Relaxed structures from a DFT study of Ti at the coincidence interface of Cu(111) with Ta-terminated trigonal Ta2N(0001)

They can include metastable forms and reference structures, such as a clean host or a free molecule. Learned potentials proposed many of the starting structures, and made any amorphous part.

A periodic cell (Cu90N18Ta36Ti), relaxed in r2SCAN with the first 31 atoms held:
145
Lattice="8.849 2.1896 0 -6.3207 6.5687 0 0 0 24.4581" pbc="T T T"
N 0.414 4.614 19.546
N 3.371 5.349 19.546
N 1.256 7.543 19.546
N -0.437 1.718 19.59
N 2.528 2.434 19.555
N 5.494 3.158 19.59
N -2.545 3.871 19.59
N -4.647 6.081 19.555
N -1.689 6.802 19.555
Ta 1.271 1.219 20.847
Ta 4.208 1.929 20.847
Ta -2.966 5.6 20.847
Ta 7.206 2.64 20.903
Ta -0.844 3.46 20.903
Ta 2.095 4.14 20.853
Ta 4.999 4.837 20.903
Ta 0.005 6.324 20.853
Ta 2.941 7.042 20.853
Cu 0.53 4.938 23.033
Cu 3.032 5.288 23.033
Cu -3.376 7.295 23.031
Cu 1.479 7.28 23.033
Cu 0.284 0.52 23.115
Cu 1.645 2.766 23.072
Cu 4.096 3.133 23.115
Cu -1.868 5.094 23.115
Cu -4.493 5.151 23.072
Cu -0.961 7.4 23.072
Cu -0.794 2.678 23.284
Cu 6.504 2.988 23.284
Cu 5.651 5.271 23.284
Cu 2.954 2.184 0.712
Cu 1.734 4.364 0.679
Cu 0.376 6.527 0.679
Cu -4.643 6.579 0.713
Cu -2.123 6.56 0.712
Cu 2.928 6.622 0.679
Cu 0.461 2.139 0.808
Cu 5.406 2.174 0.807
Cu 7.936 2.177 0.757
Cu -0.808 4.329 0.756
Cu -3.358 4.441 0.807
Cu 4.229 4.438 0.756
Cu 6.736 4.378 0.881
Cu -0.84 1.448 2.848
Cu 1.694 1.447 2.818
Cu 4.189 1.447 2.816
Cu 2.943 3.645 2.792
Cu 5.456 3.64 2.847
Cu -2.115 3.661 2.848
Cu 0.428 3.651 2.81
Cu -0.853 5.834 2.793
Cu 1.677 5.835 2.763
Cu 4.194 5.848 2.809
Cu -3.379 5.856 2.818
Cu 0.409 8.009 2.809
Cu 2.94 8.028 2.792
Cu 0.407 0.716 4.879
Cu -0.853 2.918 4.883
Cu 1.669 2.908 4.859
Cu 4.197 2.922 4.879
Cu 6.734 2.911 4.883
Cu -4.638 5.102 4.857
Cu -2.108 5.106 4.881
Cu 0.414 5.11 4.872
Cu 2.932 5.104 4.87
Cu 5.465 5.104 4.883
Cu -3.382 7.294 4.88
Cu -0.857 7.302 4.858
Cu 1.678 7.287 4.87
Cu 0.389 2.182 6.929
Cu 2.945 2.198 6.907
Cu 5.473 2.202 6.929
Cu -3.372 4.358 6.929
Cu 1.676 4.356 6.946
Cu 6.729 4.373 6.944
Cu -2.112 6.55 6.908
Cu -4.663 6.563 6.907
Cu 0.389 6.57 6.947
Cu 2.951 6.575 6.945
Cu 7.969 2.174 6.96
Cu -0.835 4.357 6.96
Cu 4.205 4.4 6.959
Cu 4.243 1.412 8.899
Cu 1.687 1.512 8.899
Cu -3.442 5.818 8.901
Cu -0.877 1.476 9.025
Cu -2.128 3.613 9.026
Cu 3.063 3.649 9.018
Cu 5.494 3.653 9.025
Cu -0.915 5.721 9.021
Cu 2.87 8.13 9.019
Cu 0.45 3.577 9.095
Ti 1.672 5.835 9.089
Cu 4.239 5.904 9.094
Cu 0.328 8.022 9.095
Cu 2.938 0.728 10.772
Cu 0.518 1.148 11.112
Cu 4.508 2.614 11.111
Cu 2.085 3.019 11.133
Cu -2.536 4.991 11.113
Cu -4.939 5.417 11.135
Cu -0.975 6.891 11.135
Cu 6.909 2.932 11.173
Cu -0.956 3.069 11.174
Cu 0.494 4.945 11.237
Cu 5.384 4.944 11.172
Cu 3.036 5.267 11.236
Cu 1.49 7.308 11.236
Ta 2.937 0.731 13.252
Ta 5.917 1.482 13.359
Ta 0.798 2.937 13.358
Ta 3.758 3.671 13.362
Ta 6.73 4.381 13.385
Ta -1.249 5.12 13.364
Ta 1.674 5.839 13.394
Ta 4.626 6.533 13.358
Ta 2.51 8.73 13.365
N 2.513 2.416 14.634
N -4.628 6.089 14.634
N -1.71 6.827 14.634
N -0.43 1.695 14.657
N 5.457 3.169 14.657
N -2.531 3.901 14.659
N 0.414 4.623 14.688
N 3.36 5.357 14.688
N 1.251 7.541 14.687
Ta 1.256 1.218 15.92
Ta 4.2 1.947 15.919
Ta 7.151 2.683 15.943
Ta -0.854 3.407 15.943
Ta 2.098 4.132 15.943
Ta 5.051 4.87 15.943
Ta -2.959 5.605 15.919
Ta -0.015 6.332 15.943
Ta 2.945 7.062 15.943
Ta 5.891 1.46 18.288
Ta 8.844 2.191 18.289
Ta 0.834 2.909 18.287
Ta 3.791 3.64 18.289
Ta 6.736 4.373 18.316
Ta -1.276 5.1 18.289
Ta 1.679 5.834 18.285
Ta 4.635 6.562 18.288
Ta -3.376 7.293 18.281

A periodic cell (Cu90N18Ta36Ti), relaxed in r2SCAN with the first 31 atoms held:
145
Lattice="8.849 2.1896 0 -6.3207 6.5687 0 0 0 24.4581" pbc="T T T"
N 0.414 4.614 19.546
N 3.371 5.349 19.546
N 1.256 7.543 19.546
N -0.437 1.718 19.59
N 2.528 2.434 19.555
N 5.494 3.158 19.59
N -2.545 3.871 19.59
N -4.647 6.081 19.555
N -1.689 6.802 19.555
Ta 1.271 1.219 20.847
Ta 4.208 1.929 20.847
Ta -2.966 5.6 20.847
Ta 7.206 2.64 20.903
Ta -0.844 3.46 20.903
Ta 2.095 4.14 20.853
Ta 4.999 4.837 20.903
Ta 0.005 6.324 20.853
Ta 2.941 7.042 20.853
Cu 0.53 4.938 23.033
Cu 3.032 5.288 23.033
Cu -3.376 7.295 23.031
Cu 1.479 7.28 23.033
Cu 0.284 0.52 23.115
Cu 1.645 2.766 23.072
Cu 4.096 3.133 23.115
Cu -1.868 5.094 23.115
Cu -4.493 5.151 23.072
Cu -0.961 7.4 23.072
Cu -0.794 2.678 23.284
Cu 6.504 2.988 23.284
Cu 5.651 5.271 23.284
Cu 2.952 2.179 0.715
Cu 1.732 4.363 0.675
Cu 0.373 6.523 0.678
Cu -4.646 6.578 0.717
Cu -2.131 6.557 0.712
Cu 2.923 6.619 0.678
Cu 0.458 2.135 0.805
Cu 5.402 2.168 0.803
Cu 7.933 2.174 0.756
Cu -0.812 4.325 0.757
Cu -3.362 4.439 0.804
Cu 4.226 4.436 0.754
Cu 6.733 4.372 0.876
Cu -0.845 1.444 2.843
Cu 1.688 1.45 2.821
Cu 4.189 1.436 2.82
Cu 0.427 3.65 2.802
Cu 2.938 3.642 2.788
Cu 5.45 3.632 2.836
Cu -2.123 3.653 2.835
Cu -3.394 5.847 2.822
Cu -0.862 5.829 2.787
Cu 1.671 5.831 2.766
Cu 4.184 5.843 2.805
Cu 0.404 8.002 2.808
Cu 2.932 8.023 2.792
Cu 0.4 0.712 4.871
Cu -0.857 2.918 4.863
Cu 1.661 2.919 4.867
Cu 4.191 2.908 4.865
Cu 6.728 2.902 4.871
Cu -4.664 5.088 4.871
Cu -2.124 5.088 4.86
Cu 0.4 5.109 4.869
Cu 2.92 5.097 4.874
Cu 5.452 5.088 4.863
Cu -3.394 7.283 4.87
Cu -0.853 7.284 4.872
Cu 1.669 7.278 4.883
Cu 0.382 2.184 6.913
Cu 2.927 2.191 6.887
Cu 5.467 2.184 6.915
Cu -3.397 4.329 6.908
Cu 4.194 4.378 6.933
Cu 6.731 4.37 6.906
Cu -4.682 6.547 6.904
Cu -2.124 6.515 6.877
Cu 7.961 2.172 6.952
Cu -0.857 4.351 6.95
Cu 1.652 4.378 6.955
Cu 0.396 6.553 6.988
Cu 2.919 6.551 6.986
Cu 4.198 1.379 8.846
Cu 1.654 1.491 8.886
Cu -3.448 5.762 8.869
Cu -0.875 1.47 9.005
Cu -2.14 3.611 9.01
Cu 2.995 3.658 8.977
Cu 5.499 3.656 8.967
Cu -0.894 5.733 9.028
Cu 2.842 8.07 9.019
Cu 0.431 3.614 9.056
Cu 1.657 5.823 9.094
Cu 4.19 5.848 9.08
Cu 0.32 7.997 9.095
Cu -3.442 7.198 10.741
Cu 0.497 1.037 11.088
Ti 4.419 2.629 11.058
Cu 1.937 2.943 11.076
Cu -2.501 4.989 11.095
Cu -4.953 5.299 11.111
Cu 6.918 2.924 11.163
Cu -0.923 3.031 11.162
Cu 0.483 4.949 11.205
Cu 5.409 4.99 11.166
Cu 3.001 5.15 11.199
Cu -0.987 6.884 11.155
Cu 1.487 7.276 11.203
Ta 2.952 0.745 13.239
Ta 4.634 6.532 13.35
Ta 5.919 1.496 13.37
Ta 0.791 2.924 13.352
Ta 3.751 3.684 13.402
Ta 6.718 4.364 13.385
Ta -1.242 5.108 13.354
Ta 1.678 5.844 13.407
Ta 2.51 8.713 13.357
N 2.507 2.403 14.635
N -4.626 6.087 14.624
N -1.709 6.823 14.623
N -0.427 1.688 14.655
N 5.458 3.165 14.68
N -2.53 3.902 14.657
N 0.414 4.618 14.68
N 3.366 5.399 14.703
N 1.266 7.547 14.694
Ta 1.261 1.22 15.922
Ta 4.202 1.943 15.923
Ta -0.851 3.412 15.937
Ta 2.102 4.135 15.933
Ta 5.052 4.878 15.95
Ta -2.957 5.609 15.918
Ta -0.012 6.333 15.935
Ta 7.161 2.687 15.953
Ta 2.947 7.071 15.956
Ta 5.891 1.459 18.29
Ta 8.843 2.192 18.297
Ta 0.836 2.91 18.286
Ta 3.791 3.641 18.289
Ta 6.736 4.374 18.314
Ta -1.275 5.1 18.288
Ta 1.679 5.833 18.278
Ta 4.636 6.563 18.293
Ta -3.377 7.291 18.281

A periodic cell (Cu90N18Ta36Ti), relaxed in r2SCAN with the first 31 atoms held:
145
Lattice="8.849 2.1896 0 -6.3207 6.5687 0 0 0 24.4581" pbc="T T T"
N 0.414 4.614 19.546
N 3.371 5.349 19.546
N 1.256 7.543 19.546
N -0.437 1.718 19.59
N 2.528 2.434 19.555
N 5.494 3.158 19.59
N -2.545 3.871 19.59
N -4.647 6.081 19.555
N -1.689 6.802 19.555
Ta 1.271 1.219 20.847
Ta 4.208 1.929 20.847
Ta -2.966 5.6 20.847
Ta 7.206 2.64 20.903
Ta -0.844 3.46 20.903
Ta 2.095 4.14 20.853
Ta 4.999 4.837 20.903
Ta 0.005 6.324 20.853
Ta 2.941 7.042 20.853
Cu 0.53 4.938 23.033
Cu 3.032 5.288 23.033
Cu -3.376 7.295 23.031
Cu 1.479 7.28 23.033
Cu 0.284 0.52 23.115
Cu 1.645 2.766 23.072
Cu 4.096 3.133 23.115
Cu -1.868 5.094 23.115
Cu -4.493 5.151 23.072
Cu -0.961 7.4 23.072
Cu -0.794 2.678 23.284
Cu 6.504 2.988 23.284
Cu 5.651 5.271 23.284
Cu 2.955 2.18 0.716
Cu 1.736 4.364 0.674
Cu 0.372 6.527 0.675
Cu -4.643 6.58 0.717
Cu -2.127 6.559 0.716
Cu 2.927 6.62 0.68
Cu 0.46 2.137 0.808
Cu 5.405 2.17 0.805
Cu 7.936 2.176 0.756
Cu -0.809 4.324 0.753
Cu -3.359 4.441 0.806
Cu 4.228 4.437 0.756
Cu 6.736 4.376 0.88
Cu -0.838 1.445 2.844
Cu 4.192 1.439 2.822
Cu 1.692 1.451 2.827
Cu 2.944 3.644 2.789
Cu 5.455 3.635 2.84
Cu -2.118 3.658 2.843
Cu 0.434 3.654 2.802
Cu -3.388 5.85 2.827
Cu -0.856 5.824 2.783
Cu 1.671 5.837 2.757
Cu 4.19 5.846 2.809
Cu 0.41 8.005 2.809
Cu 2.94 8.025 2.796
Cu 0.409 0.716 4.881
Cu -0.843 2.921 4.857
Cu 1.673 2.921 4.873
Cu 4.195 2.913 4.867
Cu 6.736 2.907 4.872
Cu -4.655 5.092 4.88
Cu -2.116 5.097 4.877
Cu 0.412 5.11 4.875
Cu 2.919 5.108 4.858
Cu 5.459 5.096 4.87
Cu -3.384 7.288 4.884
Cu -0.849 7.276 4.854
Cu 1.675 7.286 4.882
Cu -2.105 2.192 6.913
Cu 0.402 2.189 6.918
Cu 2.947 2.204 6.912
Cu 5.47 2.172 6.897
Cu -3.384 4.343 6.926
Cu -0.839 4.355 6.943
Cu 4.188 4.397 6.926
Cu -2.114 6.534 6.907
Cu -4.671 6.556 6.918
Cu 7.964 2.182 6.962
Cu 1.667 4.383 6.967
Cu 0.405 6.554 6.973
Cu 2.926 6.568 6.981
Cu 4.238 1.388 8.903
Cu 1.686 1.492 8.904
Cu -3.437 5.792 8.901
Cu -0.829 1.493 9.014
Ti 5.487 3.635 9.049
Cu -2.129 3.657 9.015
Cu 2.973 3.657 9.008
Cu -0.856 5.75 9.018
Cu 2.863 8.093 9.036
Cu 0.432 3.611 9.074
Cu 1.679 5.812 9.089
Cu 4.181 5.893 9.09
Cu 0.388 7.969 9.079
Cu -3.398 7.266 10.775
Cu 0.508 1.115 11.113
Cu 4.471 2.579 11.143
Cu 2.066 2.98 11.13
Cu -2.515 4.981 11.104
Cu -4.92 5.389 11.149
Cu -0.983 6.896 11.14
Cu 6.898 2.91 11.179
Cu -0.957 3.042 11.161
Cu 0.487 4.948 11.196
Cu 5.375 4.962 11.226
Cu 3.011 5.231 11.197
Cu 1.507 7.288 11.204
Ta 2.936 0.733 13.266
Ta 0.799 2.942 13.347
Ta -1.239 5.122 13.344
Ta 5.913 1.479 13.363
Ta 3.751 3.681 13.352
Ta 6.734 4.376 13.394
Ta 1.67 5.838 13.392
Ta 4.625 6.544 13.388
Ta 2.512 8.721 13.366
N 2.515 2.422 14.632
N -4.627 6.097 14.643
N -1.709 6.825 14.635
N -0.423 1.696 14.655
N 5.451 3.169 14.657
N -2.521 3.909 14.658
N 0.41 4.622 14.684
N 3.356 5.357 14.687
N 1.249 7.542 14.686
Ta 1.258 1.219 15.921
Ta 4.202 1.952 15.921
Ta 7.151 2.684 15.941
Ta -0.854 3.409 15.944
Ta 2.098 4.135 15.941
Ta 5.05 4.87 15.94
Ta -2.957 5.608 15.924
Ta -0.014 6.332 15.941
Ta 2.945 7.065 15.942
Ta 5.892 1.461 18.288
Ta 8.844 2.191 18.289
Ta 0.835 2.911 18.29
Ta 3.792 3.64 18.291
Ta 6.735 4.374 18.313
Ta -1.276 5.101 18.292
Ta 1.679 5.835 18.283
Ta 4.634 6.563 18.287
Ta -3.377 7.293 18.282

A periodic cell (Cu90N18Ta36Ti), relaxed in r2SCAN with the first 31 atoms held:
145
Lattice="8.849 2.1896 0 -6.3207 6.5687 0 0 0 24.4581" pbc="T T T"
N 0.414 4.614 19.546
N 3.371 5.349 19.546
N 1.256 7.543 19.546
N -0.437 1.718 19.59
N 2.528 2.434 19.555
N 5.494 3.158 19.59
N -2.545 3.871 19.59
N -4.647 6.081 19.555
N -1.689 6.802 19.555
Ta 1.271 1.219 20.847
Ta 4.208 1.929 20.847
Ta -2.966 5.6 20.847
Ta 7.206 2.64 20.903
Ta -0.844 3.46 20.903
Ta 2.095 4.14 20.853
Ta 4.999 4.837 20.903
Ta 0.005 6.324 20.853
Ta 2.941 7.042 20.853
Cu 0.53 4.938 23.033
Cu 3.032 5.288 23.033
Cu -3.376 7.295 23.031
Cu 1.479 7.28 23.033
Cu 0.284 0.52 23.115
Cu 1.645 2.766 23.072
Cu 4.096 3.133 23.115
Cu -1.868 5.094 23.115
Cu -4.493 5.151 23.072
Cu -0.961 7.4 23.072
Cu -0.794 2.678 23.284
Cu 6.504 2.988 23.284
Cu 5.651 5.271 23.284
Cu 2.958 2.185 0.715
Cu 1.735 4.367 0.679
Cu 0.376 6.531 0.679
Cu -4.643 6.585 0.711
Cu -2.123 6.563 0.718
Cu 2.927 6.622 0.675
Cu 0.462 2.141 0.805
Cu 5.407 2.176 0.808
Cu 7.937 2.18 0.761
Cu -0.806 4.332 0.756
Cu -3.352 4.447 0.8
Cu 4.23 4.44 0.757
Cu 6.737 4.381 0.88
Cu 4.198 1.449 2.827
Cu -0.838 1.454 2.845
Cu 1.695 1.458 2.822
Cu 5.459 3.643 2.846
Cu -2.114 3.668 2.844
Cu 0.43 3.657 2.806
Cu 2.947 3.65 2.79
Cu -0.852 5.84 2.793
Cu 1.679 5.84 2.765
Cu -3.391 5.861 2.816
Cu 4.201 5.855 2.8
Cu 0.411 8.012 2.816
Cu 2.94 8.027 2.786
Cu 0.409 0.712 4.858
Cu 2.938 0.735 4.879
Cu -0.854 2.928 4.873
Cu 1.672 2.929 4.863
Cu 4.205 2.927 4.879
Cu 6.74 2.917 4.883
Cu -4.651 5.1 4.871
Cu -2.123 5.123 4.859
Cu 0.414 5.119 4.872
Cu 2.946 5.114 4.857
Cu 5.469 5.108 4.88
Cu -0.844 7.299 4.883
Cu 1.679 7.287 4.885
Cu 0.39 2.179 6.899
Cu 2.941 2.217 6.906
Cu 5.483 2.203 6.932
Cu -3.384 4.367 6.92
Cu -0.863 4.379 6.929
Cu 1.696 4.394 6.938
Cu 6.735 4.383 6.947
Cu -4.669 6.558 6.899
Cu -2.117 6.566 6.912
Cu 7.971 2.178 6.953
Cu 4.221 4.401 6.955
Cu 0.41 6.556 6.995
Cu 2.938 6.569 6.981
Cu 1.702 1.474 8.88
Cu 4.228 1.467 8.9
Cu -3.426 5.802 8.899
Cu -0.872 1.454 9.021
Cu -2.169 3.61 9.026
Cu 5.51 3.644 9.031
Cu 3.051 3.701 9.026
Cu -0.923 5.78 9.026
Cu 2.872 8.105 9.021
Ti 0.452 3.64 9.075
Cu 1.676 5.886 9.098
Cu 4.191 5.899 9.086
Cu 0.344 8.002 9.097
Cu 2.939 0.735 10.767
Cu 0.512 1.152 11.094
Cu 4.504 2.64 11.109
Cu 2.083 2.999 11.146
Cu -2.514 5.008 11.102
Cu -4.914 5.417 11.131
Cu -0.989 6.932 11.139
Cu 6.905 2.943 11.186
Cu -0.965 3.086 11.211
Cu 0.471 5.011 11.232
Cu 5.379 4.97 11.18
Cu 3.006 5.251 11.205
Cu 1.512 7.313 11.212
Ta 2.936 0.732 13.258
Ta 0.799 2.942 13.343
Ta 4.627 6.539 13.349
Ta 2.513 8.726 13.347
Ta 5.92 1.481 13.357
Ta 3.756 3.672 13.358
Ta 6.717 4.373 13.423
Ta -1.242 5.118 13.353
Ta 1.685 5.846 13.419
N 2.512 2.419 14.633
N -4.63 6.091 14.632
N -1.709 6.824 14.632
N -0.419 1.692 14.651
N 5.445 3.158 14.664
N -2.533 3.91 14.659
N 0.413 4.62 14.687
N 3.369 5.357 14.689
N 1.251 7.548 14.687
Ta 1.257 1.219 15.921
Ta 4.202 1.948 15.921
Ta 7.153 2.681 15.941
Ta -0.852 3.409 15.94
Ta 2.098 4.132 15.942
Ta 5.048 4.871 15.943
Ta -2.958 5.603 15.92
Ta -0.015 6.33 15.941
Ta 2.945 7.065 15.941
Ta 5.891 1.46 18.291
Ta 8.844 2.19 18.29
Ta 0.834 2.91 18.29
Ta 3.791 3.64 18.291
Ta 6.736 4.373 18.31
Ta -1.276 5.1 18.289
Ta 1.678 5.834 18.279
Ta 4.634 6.562 18.291
Ta -3.377 7.293 18.28

A periodic cell (Cu90N18Ta36Ti), relaxed in r2SCAN with the first 31 atoms held:
145
Lattice="8.849 2.1896 0 -6.3207 6.5687 0 0 0 24.4581" pbc="T T T"
N 0.414 4.614 19.546
N 3.371 5.349 19.546
N 1.256 7.543 19.546
N -0.437 1.718 19.59
N 2.528 2.434 19.555
N 5.494 3.158 19.59
N -2.545 3.871 19.59
N -4.647 6.081 19.555
N -1.689 6.802 19.555
Ta 1.271 1.219 20.847
Ta 4.208 1.929 20.847
Ta -2.966 5.6 20.847
Ta 7.206 2.64 20.903
Ta -0.844 3.46 20.903
Ta 2.095 4.14 20.853
Ta 4.999 4.837 20.903
Ta 0.005 6.324 20.853
Ta 2.941 7.042 20.853
Cu 0.53 4.938 23.033
Cu 3.032 5.288 23.033
Cu -3.376 7.295 23.031
Cu 1.479 7.28 23.033
Cu 0.284 0.52 23.115
Cu 1.645 2.766 23.072
Cu 4.096 3.133 23.115
Cu -1.868 5.094 23.115
Cu -4.493 5.151 23.072
Cu -0.961 7.4 23.072
Cu -0.794 2.678 23.284
Cu 6.504 2.988 23.284
Cu 5.651 5.271 23.284
Cu 2.955 2.18 0.713
Cu 1.733 4.363 0.677
Cu 0.373 6.526 0.674
Cu -4.642 6.58 0.715
Cu -2.126 6.558 0.715
Cu 2.928 6.621 0.677
Cu 0.462 2.135 0.801
Cu 5.404 2.173 0.803
Cu 7.936 2.175 0.756
Cu -0.808 4.328 0.754
Cu -3.359 4.442 0.805
Cu 4.23 4.44 0.753
Cu 6.736 4.377 0.877
Cu -0.838 1.448 2.839
Cu 4.194 1.442 2.818
Cu 1.695 1.452 2.82
Cu 0.428 3.648 2.8
Cu 2.947 3.647 2.781
Cu 5.456 3.639 2.837
Cu -2.117 3.661 2.839
Cu -0.855 5.832 2.79
Cu 1.674 5.836 2.755
Cu 4.191 5.848 2.809
Cu -3.387 5.851 2.823
Cu 0.409 8.005 2.805
Cu 2.94 8.027 2.787
Cu 0.414 0.718 4.864
Cu -0.856 2.918 4.867
Cu 1.679 2.926 4.855
Cu 4.199 2.918 4.864
Cu 6.737 2.91 4.863
Cu -4.653 5.096 4.874
Cu -2.116 5.103 4.875
Cu 0.411 5.101 4.862
Cu 2.922 5.106 4.865
Cu 5.46 5.101 4.868
Cu -3.382 7.291 4.876
Cu -0.849 7.289 4.866
Cu 1.678 7.284 4.868
Cu 0.409 2.198 6.885
Cu 2.948 2.202 6.897
Cu 5.477 2.194 6.901
Cu 7.98 2.18 6.927
Cu -3.388 4.352 6.924
Cu 4.193 4.398 6.921
Cu 6.723 4.374 6.917
Cu -2.11 6.541 6.908
Cu 0.404 6.536 6.939
Cu -4.666 6.559 6.909
Cu -0.852 4.35 6.951
Cu 1.67 4.375 6.97
Cu 2.928 6.565 6.979
Cu 4.24 1.434 8.886
Cu -0.847 1.51 8.943
Cu 1.678 1.505 8.883
Cu -3.429 5.805 8.897
Cu -2.147 3.609 9.028
Cu 5.467 3.647 8.976
Cu 3.009 3.679 8.994
Cu -0.885 5.74 9.018
Cu 0.363 7.971 8.986
Cu 2.853 8.094 9.031
Cu 0.441 3.622 9.062
Cu 1.664 5.825 9.076
Cu 4.195 5.884 9.069
Cu -3.381 7.287 10.764
Cu 0.533 1.067 11.075
Cu 4.352 2.683 11.057
Ti 6.858 2.884 11.099
Cu 1.953 3.006 11.079
Cu -2.454 5.03 11.096
Cu -4.874 5.356 11.124
Cu -0.955 7.007 11.096
Cu -0.912 3.058 11.175
Cu 0.452 5.012 11.195
Cu 5.383 5.019 11.164
Cu 3.018 5.186 11.192
Cu 1.575 7.244 11.175
Ta 3.768 3.667 13.348
Ta -3.381 7.29 13.262
Ta 2.516 8.719 13.349
Ta 5.895 1.475 13.37
Ta 0.802 2.929 13.351
Ta 6.725 4.392 13.423
Ta -1.245 5.121 13.363
Ta 1.682 5.826 13.398
Ta 4.633 6.538 13.375
N -0.419 1.679 14.649
N 2.517 2.417 14.634
N -4.624 6.092 14.641
N -1.721 6.816 14.648
N 5.453 3.161 14.67
N -2.536 3.933 14.676
N 0.416 4.615 14.684
N 3.364 5.352 14.686
N 1.255 7.54 14.674
Ta 1.258 1.218 15.926
Ta 4.197 1.949 15.932
Ta 7.157 2.676 15.939
Ta -0.855 3.405 15.936
Ta 2.097 4.134 15.941
Ta 5.047 4.872 15.948
Ta -2.959 5.607 15.933
Ta -0.012 6.33 15.939
Ta 2.944 7.062 15.944
Ta 5.892 1.459 18.289
Ta 8.844 2.191 18.291
Ta 0.833 2.911 18.289
Ta 3.792 3.641 18.293
Ta 6.736 4.374 18.31
Ta -1.275 5.1 18.289
Ta 1.679 5.834 18.282
Ta 4.634 6.563 18.291
Ta -3.377 7.295 18.287

A periodic cell (Cu90N18Ta36Ti), relaxed in r2SCAN with the first 31 atoms held:
145
Lattice="8.849 2.1896 0 -6.3207 6.5687 0 0 0 24.4581" pbc="T T T"
N 0.414 4.614 19.546
N 3.371 5.349 19.546
N 1.256 7.543 19.546
N -0.437 1.718 19.59
N 2.528 2.434 19.555
N 5.494 3.158 19.59
N -2.545 3.871 19.59
N -4.647 6.081 19.555
N -1.689 6.802 19.555
Ta 1.271 1.219 20.847
Ta 4.208 1.929 20.847
Ta -2.966 5.6 20.847
Ta 7.206 2.64 20.903
Ta -0.844 3.46 20.903
Ta 2.095 4.14 20.853
Ta 4.999 4.837 20.903
Ta 0.005 6.324 20.853
Ta 2.941 7.042 20.853
Cu 0.53 4.938 23.033
Cu 3.032 5.288 23.033
Cu -3.376 7.295 23.031
Cu 1.479 7.28 23.033
Cu 0.284 0.52 23.115
Cu 1.645 2.766 23.072
Cu 4.096 3.133 23.115
Cu -1.868 5.094 23.115
Cu -4.493 5.151 23.072
Cu -0.961 7.4 23.072
Cu -0.794 2.678 23.284
Cu 6.504 2.988 23.284
Cu 5.651 5.271 23.284
Cu 2.958 2.187 0.715
Cu 1.737 4.371 0.678
Cu 0.378 6.533 0.677
Cu -4.643 6.587 0.713
Cu -2.122 6.565 0.714
Cu 2.93 6.628 0.677
Cu 0.464 2.145 0.803
Cu 5.407 2.178 0.805
Cu 7.939 2.182 0.757
Cu -0.803 4.335 0.751
Cu -3.355 4.448 0.801
Cu 4.231 4.442 0.753
Cu -2.111 2.193 0.878
Cu -0.834 1.459 2.84
Cu 1.697 1.464 2.818
Cu 4.198 1.453 2.821
Cu 5.461 3.648 2.839
Cu -2.108 3.676 2.834
Cu 0.433 3.665 2.803
Cu 2.949 3.657 2.785
Cu -0.849 5.846 2.789
Cu 1.681 5.848 2.761
Cu -3.386 5.865 2.814
Cu 4.197 5.857 2.801
Cu 0.414 8.018 2.81
Cu 2.943 8.037 2.793
Cu 0.413 0.731 4.868
Cu 2.941 0.737 4.872
Cu -0.85 2.936 4.866
Cu 1.675 2.938 4.858
Cu 4.206 2.93 4.866
Cu 6.744 2.925 4.875
Cu -4.648 5.104 4.864
Cu -2.116 5.127 4.86
Cu 0.418 5.129 4.869
Cu 2.936 5.118 4.865
Cu 5.476 5.117 4.86
Cu -0.838 7.307 4.873
Cu 1.683 7.3 4.881
Cu -2.11 2.202 6.939
Cu 0.393 2.206 6.897
Cu 2.946 2.214 6.887
Cu 5.488 2.213 6.92
Cu -3.375 4.37 6.914
Cu -0.859 4.386 6.916
Cu 1.677 4.396 6.948
Cu 4.23 4.412 6.911
Cu -4.666 6.563 6.891
Cu -2.106 6.572 6.903
Cu 7.981 2.197 6.953
Cu 0.416 6.574 6.984
Cu 2.937 6.573 6.979
Cu 1.658 1.51 8.867
Cu 4.239 1.462 8.892
Cu 3.054 3.69 8.939
Cu -3.421 5.821 8.883
Cu -0.86 1.501 9.018
Cu -2.127 3.639 9.021
Cu 0.407 3.654 8.992
Cu 5.512 3.659 9.011
Cu -0.885 5.777 9.005
Cu 2.87 8.085 9.015
Cu 1.689 5.818 9.102
Cu 4.226 5.895 9.061
Cu 0.371 8.015 9.07
Cu 2.936 0.738 10.748
Cu 0.478 1.038 11.07
Cu 4.457 2.717 11.092
Ti 1.933 3.086 11.065
Cu -2.461 5.015 11.087
Cu -4.859 5.411 11.115
Cu -1.01 7.027 11.097
Cu 6.876 2.937 11.166
Cu -0.884 3.064 11.187
Cu 5.429 4.996 11.166
Cu 0.402 5.103 11.171
Cu 3.072 5.315 11.197
Cu 1.539 7.335 11.194
Ta 2.935 0.764 13.247
Ta 5.917 1.48 13.35
Ta -1.25 5.136 13.347
Ta 2.516 8.717 13.348
Ta 0.784 2.924 13.429
Ta 3.748 3.681 13.375
Ta 6.723 4.377 13.398
Ta 1.679 5.831 13.378
Ta 4.638 6.555 13.362
N -4.628 6.095 14.638
N -1.706 6.83 14.636
N -0.448 1.649 14.673
N 2.526 2.414 14.668
N 5.463 3.153 14.663
N -2.527 3.911 14.655
N 0.408 4.651 14.685
N 3.36 5.371 14.681
N 1.249 7.541 14.677
Ta 1.255 1.208 15.935
Ta 4.206 1.944 15.936
Ta 7.15 2.675 15.95
Ta -0.85 3.406 15.93
Ta 2.099 4.139 15.943
Ta 5.049 4.866 15.931
Ta -2.956 5.602 15.918
Ta -0.012 6.33 15.946
Ta 2.943 7.058 15.939
Ta 5.89 1.459 18.298
Ta 8.843 2.191 18.294
Ta 0.834 2.911 18.286
Ta 3.791 3.642 18.29
Ta 6.736 4.375 18.309
Ta -1.276 5.099 18.288
Ta 1.679 5.835 18.282
Ta 4.633 6.562 18.287
Ta -3.378 7.291 18.283
